Relaxed structures from a DFT study of interstitial F at the 90° Shockley partial in Si (Fd-3m)

They can include metastable forms and reference structures, such as a clean host or a free molecule. Learned potentials proposed many of the starting structures, and made any amorphous part.

The defect in the dipole's cell (FSi576, charge -1), relaxed in r2SCAN:
577
Lattice="18.8602 -18.9094 0.0129 21.0645 18.9094 -0.0214 0 0 15.3992" pbc="T T T"
Si 19.641 -16.149 0.018
Si 21.83 -15.347 0.02
Si 15.066 -12.994 0.012
Si 21.737 -12.99 0.014
Si 17.289 -12.204 0.016
Si 23.923 -12.161 0.013
Si 10.551 -9.86 0.014
Si 17.256 -9.839 0.012
Si 23.893 -9.819 0.009
Si 19.48 -9.055 0.012
Si 19.509 -6.696 0.012
Si 26.113 -6.697 0.003
Si 8.265 -5.88 0.008
Si 15.066 -5.897 0.005
Si 21.734 -5.903 0.009
Si 28.327 -5.934 0.026
Si 28.356 -3.587 0.045
Si 15.168 -3.534 0.005
Si 21.839 -3.546 0.009
Si 3.682 -2.756 0.02
Si 17.437 -2.758 0.005
Si 24.071 -2.751 0.002
Si 17.748 -0.412 0.013
Si 1.085 0.398 0.033
Si 20.278 2.743 0.005
Si 33.995 2.724 0.007
Si 7.345 2.792 0.002
Si 13.756 2.89 0.018
Si 29.346 3.409 0.015
Si 22.524 3.546 0.003
Si 36.216 3.55 0
Si 15.968 3.598 0.007
Si 29.378 5.819 0.011
Si 16.026 5.935 0.01
Si 22.632 5.903 0.002
Si 18.238 6.704 0.003
Si 24.874 6.681 0.002
Si 31.613 6.651 -0.003
Si 24.903 9.048 0.001
Si 11.642 9.061 -0.007
Si 18.256 9.05 0.006
Si 13.848 9.825 0.028
Si 20.463 9.846 -0.001
Si 27.135 9.834 0.009
Si 20.426 12.202 -0.002
Si 27.11 12.208 -0.001
Si 16.021 12.93 -0.009
Si 22.635 12.995 -0.005
Si 22.539 15.353 -0.006
Si 18.101 16.135 -0.008
Si 3.351 -0.397 0.082
Si 7.635 0.429 0.072
Si 13.821 12.16 0.06
Si 30.583 -2.892 0.168
Si 13.358 0.607 0.262
Si 31.155 -0.82 1.086
Si 11.144 0.615 1.256
Si 33.418 -0.635 1.745
Si 11.724 -3.426 1.805
Si 10.587 2.867 1.76
Si 16.318 -16.145 1.939
Si 18.522 -15.346 1.943
Si 18.42 -12.99 1.938
Si 25.025 -12.958 1.924
Si 13.895 -12.253 1.937
Si 20.628 -12.2 1.937
Si 13.891 -9.861 1.928
Si 20.59 -9.844 1.934
Si 27.183 -9.819 1.909
Si 16.128 -9.063 1.939
Si 29.403 -9.097 1.929
Si 9.432 -9.038 1.939
Si 22.798 -9.044 1.936
Si 29.388 -6.776 1.939
Si 16.162 -6.689 1.94
Si 22.819 -6.695 1.934
Si 9.438 -6.635 1.929
Si 18.405 -5.909 1.937
Si 25.033 -5.912 1.93
Si 11.687 -5.824 1.868
Si 25.114 -3.562 1.932
Si 4.838 -3.533 1.948
Si 18.512 -3.548 1.94
Si 20.757 -2.752 1.93
Si 14.057 -2.704 1.908
Si 21.048 -0.403 1.911
Si 27.59 -0.441 1.906
Si 23.314 0.394 1.862
Si 37.7 0.402 1.914
Si 16.983 2.75 1.936
Si 23.634 2.741 1.914
Si 4.078 2.762 1.934
Si 32.731 3.388 1.934
Si 19.209 3.542 1.932
Si 25.923 3.493 1.909
Si 6.231 3.609 1.906
Si 12.723 3.726 1.922
Si 32.721 5.804 1.92
Si 19.311 5.896 1.928
Si 25.999 5.869 1.916
Si 12.742 6.034 1.932
Si 28.257 6.628 1.946
Si 14.958 6.735 1.935
Si 21.534 6.696 1.925
Si 8.344 6.768 1.863
Si 28.272 9.026 1.929
Si 14.957 9.063 1.947
Si 21.564 9.056 1.926
Si 17.159 9.841 1.93
Si 23.788 9.847 1.923
Si 17.12 12.184 1.93
Si 23.761 12.212 1.923
Si 19.311 12.986 1.923
Si 25.984 13.011 1.924
Si 19.211 15.338 1.917
Si 21.397 16.143 1.916
Si 21.076 18.502 1.923
Si 31.584 -6.021 2.03
Si 33.771 -2.935 1.95
Si 27.329 -2.792 1.973
Si 7.062 -2.704 1.956
Si 14.54 -0.378 2.008
Si 4.483 0.415 2.002
Si 16.756 0.397 1.96
Si 30.392 2.623 2.022
Si 31.577 -3.692 2.125
Si 6.796 -0.338 2.108
Si 29.751 0.331 2.494
Si 11.244 -0.343 3.463
Si 34.295 0.344 3.734
Si 9.476 3.683 3.695
Si 26.084 -9.07 3.842
Si 12.774 -9.03 3.845
Si 12.792 -6.633 3.823
Si 10.664 -2.648 3.753
Si 24.274 -0.406 3.827
Si 36.592 -0.419 3.806
Si 1.099 0.404 3.846
Si 26.487 0.373 3.789
Si 33.99 2.708 3.831
Si 13.699 2.779 3.828
Si 22.534 3.541 3.84
Si 36.213 3.535 3.837
Si 22.641 5.902 3.844
Si 9.454 6.007 3.765
Si 31.607 6.639 3.85
Si 24.885 6.686 3.838
Si 24.919 9.06 3.841
Si 27.156 9.861 3.846
Si 20.417 12.192 3.848
Si 27.153 12.254 3.843
Si 22.624 12.986 3.845
Si 22.521 15.342 3.841
Si 18.117 16.14 3.848
Si 19.646 -16.146 3.868
Si 21.833 -15.343 3.87
Si 15.063 -13.009 3.857
Si 21.733 -12.992 3.863
Si 17.286 -12.214 3.861
Si 23.926 -12.195 3.858
Si 10.549 -9.867 3.859
Si 17.256 -9.85 3.859
Si 23.884 -9.852 3.857
Si 19.48 -9.063 3.858
Si 19.509 -6.704 3.857
Si 26.079 -6.742 3.854
Si 28.295 -6.042 3.862
Si 15.05 -5.872 3.863
Si 21.73 -5.907 3.857
Si 8.326 -5.801 3.862
Si 28.31 -3.734 3.875
Si 21.83 -3.554 3.853
Si 34.833 -3.632 3.903
Si 15.127 -3.498 3.869
Si 8.316 -3.387 3.853
Si 3.657 -2.764 3.863
Si 24.052 -2.759 3.852
Si 17.415 -2.747 3.866
Si 3.334 -0.404 3.869
Si 17.729 -0.401 3.92
Si 13.442 0.422 3.9
Si 19.993 0.393 3.869
Si 20.287 2.742 3.853
Si 26.987 2.698 3.874
Si 7.301 2.893 3.857
Si 15.917 3.548 3.857
Si 29.361 5.821 3.901
Si 16.004 5.9 3.858
Si 18.22 6.682 3.852
Si 11.648 6.77 3.853
Si 18.245 9.033 3.851
Si 11.638 9.09 3.862
Si 13.858 9.81 3.88
Si 20.452 9.836 3.85
Si 13.841 12.134 3.918
Si 16.026 12.939 3.871
Si 29.32 3.421 3.964
Si 30.443 -2.869 4.06
Si 7.711 0.603 4.124
Si 29.854 -0.637 4.65
Si 9.915 0.607 5.124
Si 27.632 -0.618 5.559
Si 10.454 2.851 5.628
Si 11.715 -3.434 5.738
Si 33.412 -0.442 5.735
Si 37.711 0.398 5.721
Si 8.358 6.747 5.716
Si 16.301 -16.154 5.788
Si 18.509 -15.356 5.793
Si 18.412 -12.998 5.79
Si 25.024 -12.945 5.797
Si 13.937 -12.206 5.782
Si 20.62 -12.209 5.789
Si 20.58 -9.854 5.787
Si 13.91 -9.832 5.769
Si 27.19 -9.83 5.762
Si 16.143 -9.051 5.781
Si 22.787 -9.062 5.781
Si 29.397 -9.069 5.797
Si 9.432 -9.042 5.785
Si 16.173 -6.686 5.778
Si 22.8 -6.717 5.784
Si 29.389 -6.747 5.807
Si 9.438 -6.643 5.783
Si 18.413 -5.91 5.781
Si 25.01 -5.947 5.78
Si 11.682 -5.83 5.761
Si 18.52 -3.554 5.78
Si 25.059 -3.613 5.784
Si 4.822 -3.548 5.778
Si 27.266 -2.905 5.779
Si 20.763 -2.755 5.78
Si 33.701 -2.804 5.792
Si 7.032 -2.706 5.769
Si 14.021 -2.697 5.819
Si 21.052 -0.409 5.79
Si 4.321 0.408 5.821
Si 16.599 0.404 5.845
Si 23.278 0.407 5.77
Si 16.972 2.745 5.784
Si 4.082 2.772 5.782
Si 23.605 2.752 5.777
Si 19.205 3.535 5.775
Si 25.872 3.535 5.773
Si 32.854 3.511 5.783
Si 6.24 3.63 5.8
Si 12.67 3.579 5.755
Si 12.711 5.925 5.763
Si 19.309 5.893 5.775
Si 25.98 5.897 5.773
Si 32.781 5.885 5.771
Si 14.925 6.688 5.785
Si 21.535 6.687 5.77
Si 28.232 6.67 5.795
Si 14.943 9.028 5.801
Si 21.564 9.047 5.772
Si 28.265 9.054 5.778
Si 17.152 9.806 5.78
Si 23.788 9.836 5.768
Si 17.127 12.146 5.781
Si 23.756 12.2 5.766
Si 19.311 12.982 5.774
Si 25.975 12.998 5.764
Si 19.223 15.339 5.774
Si 21.409 16.145 5.771
Si 21.112 18.509 5.752
Si 31.596 -6.011 5.851
Si 31.575 -3.69 5.914
Si 6.531 -0.372 5.882
Si 14.278 -0.338 5.946
Si 30.63 2.684 5.878
Si 31.236 0.383 6.201
Si 9.82 -0.371 7.311
Si 26.709 0.345 7.543
Si 10.415 -2.679 7.596
Si 24.411 -0.409 7.642
Si 34.512 0.368 7.62
Si 9.471 3.674 7.588
Si 9.445 5.997 7.642
Si 19.645 -16.149 7.718
Si 21.833 -15.347 7.719
Si 15.069 -12.995 7.713
Si 21.738 -12.991 7.714
Si 17.29 -12.203 7.716
Si 23.923 -12.161 7.713
Si 10.55 -9.859 7.712
Si 17.255 -9.839 7.712
Si 23.893 -9.82 7.709
Si 19.479 -9.055 7.711
Si 12.783 -9.049 7.695
Si 26.101 -9.039 7.687
Si 12.813 -6.666 7.674
Si 19.506 -6.696 7.712
Si 26.115 -6.699 7.703
Si 8.264 -5.878 7.706
Si 15.066 -5.897 7.705
Si 21.73 -5.905 7.71
Si 28.329 -5.934 7.726
Si 28.367 -3.588 7.735
Si 34.809 -3.639 7.691
Si 8.191 -3.505 7.697
Si 15.168 -3.534 7.705
Si 21.831 -3.548 7.711
Si 3.685 -2.757 7.72
Si 17.436 -2.758 7.706
Si 24.058 -2.752 7.704
Si 17.746 -0.411 7.715
Si 36.723 -0.414 7.67
Si 1.092 0.398 7.735
Si 19.978 0.398 7.697
Si 20.274 2.744 7.705
Si 27.015 2.7 7.66
Si 34.013 2.707 7.71
Si 7.344 2.791 7.702
Si 13.757 2.89 7.717
Si 29.322 3.447 7.723
Si 22.518 3.547 7.702
Si 36.223 3.55 7.703
Si 15.969 3.598 7.707
Si 29.362 5.843 7.708
Si 16.026 5.934 7.71
Si 22.629 5.904 7.701
Si 11.651 6.735 7.684
Si 18.239 6.701 7.704
Si 24.869 6.685 7.699
Si 31.607 6.652 7.692
Si 18.257 9.047 7.707
Si 11.644 9.058 7.693
Si 24.9 9.051 7.698
Si 13.853 9.815 7.727
Si 20.464 9.844 7.699
Si 27.132 9.842 7.701
Si 20.428 12.2 7.698
Si 27.108 12.214 7.694
Si 16.021 12.934 7.693
Si 22.636 12.993 7.695
Si 22.542 15.352 7.695
Si 18.105 16.131 7.693
Si 3.356 -0.398 7.783
Si 7.634 0.428 7.772
Si 13.829 12.146 7.759
Si 30.583 -2.855 7.862
Si 13.36 0.607 7.963
Si 31.133 -0.61 8.363
Si 11.145 0.615 8.955
Si 33.331 -0.606 9.38
Si 11.725 -3.424 9.505
Si 10.588 2.866 9.46
Si 16.327 -16.145 9.638
Si 18.527 -15.344 9.643
Si 18.422 -12.989 9.637
Si 25.025 -12.959 9.624
Si 13.896 -12.248 9.634
Si 20.629 -12.198 9.636
Si 13.892 -9.857 9.627
Si 20.591 -9.844 9.633
Si 27.183 -9.821 9.608
Si 16.129 -9.061 9.638
Si 29.402 -9.099 9.628
Si 9.432 -9.03 9.636
Si 22.798 -9.043 9.635
Si 29.393 -6.78 9.634
Si 16.162 -6.687 9.641
Si 22.819 -6.694 9.633
Si 9.439 -6.63 9.627
Si 18.404 -5.908 9.638
Si 25.032 -5.911 9.627
Si 11.688 -5.82 9.567
Si 25.115 -3.56 9.628
Si 4.839 -3.533 9.65
Si 18.511 -3.548 9.642
Si 33.743 -2.898 9.631
Si 20.755 -2.752 9.634
Si 14.058 -2.702 9.609
Si 21.042 -0.404 9.618
Si 27.558 -0.43 9.564
Si 23.302 0.398 9.571
Si 37.714 0.404 9.615
Si 23.626 2.743 9.616
Si 4.078 2.761 9.635
Si 16.984 2.75 9.638
Si 32.727 3.396 9.619
Si 19.21 3.541 9.634
Si 25.909 3.505 9.606
Si 6.231 3.608 9.606
Si 12.724 3.726 9.622
Si 32.722 5.811 9.612
Si 19.312 5.895 9.63
Si 25.994 5.88 9.614
Si 12.743 6.034 9.632
Si 14.959 6.733 9.636
Si 21.534 6.696 9.627
Si 28.243 6.664 9.634
Si 8.344 6.766 9.563
Si 14.959 9.061 9.649
Si 21.565 9.055 9.627
Si 28.267 9.051 9.624
Si 17.16 9.839 9.63
Si 23.789 9.847 9.624
Si 17.121 12.182 9.629
Si 23.762 12.211 9.624
Si 19.313 12.984 9.623
Si 25.985 13.01 9.625
Si 19.214 15.335 9.616
Si 21.399 16.142 9.617
Si 21.085 18.501 9.627
Si 31.59 -6.025 9.719
Si 27.329 -2.787 9.655
Si 7.063 -2.704 9.656
Si 14.542 -0.377 9.709
Si 4.483 0.415 9.704
Si 16.758 0.398 9.664
Si 30.376 2.665 9.701
Si 31.573 -3.703 9.78
Si 6.796 -0.338 9.809
Si 29.746 0.363 9.942
Si 11.244 -0.343 11.164
Si 34.271 0.347 11.377
Si 9.476 3.683 11.395
Si 26.083 -9.07 11.54
Si 12.778 -9.022 11.543
Si 12.794 -6.627 11.522
Si 10.665 -2.648 11.453
Si 24.29 -0.402 11.526
Si 36.579 -0.419 11.486
Si 26.502 0.387 11.473
Si 33.988 2.716 11.514
Si 13.699 2.779 11.528
Si 22.534 3.542 11.544
Si 36.214 3.538 11.529
Si 22.642 5.903 11.547
Si 9.454 6.008 11.465
Si 24.884 6.688 11.541
Si 31.612 6.656 11.542
Si 24.919 9.062 11.543
Si 20.417 12.192 11.549
Si 27.153 12.255 11.546
Si 22.624 12.985 11.546
Si 22.521 15.342 11.542
Si 18.11 16.142 11.539
Si 19.646 -16.146 11.57
Si 21.833 -15.342 11.571
Si 15.064 -13.005 11.553
Si 21.733 -12.992 11.562
Si 17.287 -12.212 11.559
Si 23.925 -12.194 11.558
Si 10.552 -9.856 11.556
Si 23.884 -9.851 11.556
Si 17.258 -9.848 11.558
Si 19.481 -9.061 11.558
Si 19.511 -6.703 11.557
Si 26.079 -6.742 11.551
Si 28.295 -6.043 11.554
Si 15.052 -5.869 11.563
Si 21.733 -5.905 11.557
Si 8.327 -5.801 11.562
Si 28.31 -3.736 11.56
Si 21.836 -3.552 11.554
Si 34.821 -3.621 11.574
Si 15.128 -3.496 11.57
Si 8.317 -3.386 11.554
Si 3.658 -2.765 11.565
Si 24.059 -2.754 11.551
Si 17.416 -2.745 11.568
Si 3.334 -0.405 11.573
Si 17.732 -0.4 11.625
Si 1.099 0.404 11.552
Si 13.442 0.422 11.601
Si 19.997 0.393 11.577
Si 20.289 2.742 11.556
Si 26.983 2.715 11.563
Si 7.301 2.893 11.557
Si 15.918 3.549 11.558
Si 29.289 3.502 11.602
Si 16.004 5.901 11.561
Si 29.352 5.877 11.58
Si 18.221 6.682 11.553
Si 11.648 6.771 11.553
Si 18.246 9.032 11.551
Si 11.638 9.091 11.561
Si 13.858 9.814 11.581
Si 20.453 9.836 11.552
Si 27.156 9.864 11.551
Si 13.839 12.138 11.613
Si 16.021 12.947 11.563
Si 30.454 -2.891 11.703
Si 7.711 0.603 11.825
Si 29.847 -0.646 12.095
Si 9.916 0.607 12.824
Si 27.685 -0.604 13.223
Si 10.454 2.851 13.328
Si 11.715 -3.434 13.438
Si 33.429 -0.447 13.404
Si 37.688 0.397 13.414
Si 31.288 0.535 13.398
Si 8.359 6.749 13.415
Si 16.295 -16.153 13.483
Si 18.506 -15.356 13.492
Si 18.41 -12.998 13.489
Si 25.024 -12.944 13.496
Si 13.948 -12.191 13.478
Si 20.62 -12.208 13.489
Si 20.581 -9.852 13.486
Si 13.916 -9.82 13.467
Si 27.191 -9.827 13.461
Si 22.789 -9.058 13.48
Si 29.398 -9.064 13.496
Si 9.433 -9.042 13.485
Si 16.148 -9.045 13.48
Si 16.176 -6.681 13.478
Si 22.806 -6.712 13.482
Si 29.387 -6.74 13.503
Si 9.439 -6.643 13.484
Si 31.593 -5.998 13.546
Si 18.416 -5.908 13.481
Si 25.017 -5.938 13.477
Si 11.683 -5.83 13.462
Si 18.525 -3.552 13.48
Si 25.078 -3.602 13.48
Si 4.822 -3.549 13.48
Si 27.291 -2.889 13.468
Si 20.769 -2.753 13.48
Si 33.706 -2.809 13.479
Si 7.032 -2.707 13.47
Si 14.02 -2.697 13.518
Si 21.069 -0.409 13.493
Si 4.322 0.409 13.523
Si 16.598 0.404 13.546
Si 23.302 0.405 13.475
Si 16.972 2.744 13.485
Si 4.082 2.773 13.483
Si 23.613 2.751 13.478
Si 30.619 2.803 13.458
Si 19.206 3.536 13.476
Si 25.879 3.535 13.473
Si 6.24 3.631 13.501
Si 12.67 3.58 13.455
Si 32.87 3.553 13.459
Si 12.71 5.926 13.463
Si 19.31 5.894 13.476
Si 25.985 5.897 13.474
Si 32.794 5.917 13.466
Si 14.924 6.691 13.486
Si 21.536 6.688 13.472
Si 28.237 6.669 13.502
Si 14.94 9.032 13.502
Si 21.564 9.048 13.473
Si 28.266 9.053 13.484
Si 17.15 9.809 13.477
Si 23.789 9.835 13.47
Si 17.123 12.15 13.473
Si 23.756 12.2 13.468
Si 19.307 12.985 13.473
Si 25.977 12.996 13.468
Si 19.215 15.343 13.468
Si 21.403 16.146 13.469
Si 21.097 18.509 13.452
Si 31.575 -3.669 13.589
Si 6.532 -0.373 13.584
Si 14.277 -0.338 13.646
Si 9.82 -0.371 15.011
F 30.851 0.347 15.147
Si 10.415 -2.68 15.296
Si 24.453 -0.413 15.342
Si 26.777 0.337 15.251
Si 34.468 0.382 15.318
Si 9.471 3.675 15.287
Si 9.445 5.998 15.342
Si 12.784 -9.049 15.395
Si 26.101 -9.038 15.386
Si 12.814 -6.666 15.374
Si 34.811 -3.645 15.385
Si 8.191 -3.507 15.397
Si 36.694 -0.41 15.366
Si 19.981 0.397 15.393
Si 27.033 2.693 15.355
Si 11.651 6.738 15.383
